Relaxed surfaces of YZr2ScN4 (P4/mmm)

Miller indices refer to the conventional cell with roughly a = 3.3 Å, c = 9.3 Å. A slab's termination, or an adsorbate's site, needn't be the most stable one. Unless it was free, the lattice is the bulk crystal's, which may come from another functional.

A (001) slab (8 N, 2 Sc, 2 Y and 4 Zr atoms), relaxed in r2SCAN with the first 8 atoms held:
16
Lattice="3.2847 0 0 0 3.2847 0 0 0 31.3876" pbc="T T F"
Sc 0 0 12.268
N 1.642 1.642 12.268
N 0 0 14.485
Zr 1.642 1.642 14.501
Y 0 0 16.887
N 1.642 1.642 16.887
N 0 0 19.288
Zr 1.642 1.642 19.272
Y 0 0 7.65
N 1.642 1.642 7.786
N 0 0 9.994
Zr 1.642 1.642 10.043
Sc 0 0 21.486
N 1.642 1.642 21.537
Zr 1.642 1.642 23.628
N 0 0 23.757

A (110) slab (20 N, 5 Sc, 5 Y and 10 Zr atoms), relaxed in r2SCAN:
40
Lattice="4.6453 0 0 0 9.2365 0 0 0 24.5905" pbc="T T F"
Y 0 0 7.519
N 2.323 0 7.574
N 0 2.413 7.705
N 0 6.824 7.705
Zr 2.323 2.411 7.825
Sc 0 4.618 7.828
N 2.323 4.618 7.768
Zr 2.323 6.825 7.825
N 0 0 9.883
Y 2.323 0 9.949
Zr 0 2.348 9.996
N 2.323 2.387 9.966
N 0 4.618 9.999
Sc 2.323 4.618 10.05
N 2.323 6.849 9.966
Zr 0 6.888 9.996
Y 0 0 12.295
N 2.323 0 12.295
N 0 2.394 12.295
Zr 2.323 2.357 12.295
Sc 0 4.618 12.295
N 2.323 4.618 12.295
N 0 6.843 12.295
Zr 2.323 6.88 12.295
Sc 2.323 4.618 14.541
Y 2.323 0 14.642
Zr 0 2.348 14.595
N 2.323 2.387 14.624
N 0 4.618 14.592
N 2.323 6.849 14.624
Zr 0 6.888 14.595
N 0 0 14.708
Zr 2.323 2.411 16.766
Sc 0 4.618 16.763
N 2.323 4.618 16.823
Zr 2.323 6.825 16.766
N 0 2.413 16.886
N 0 6.824 16.886
N 2.323 0 17.017
Y 0 0 17.071
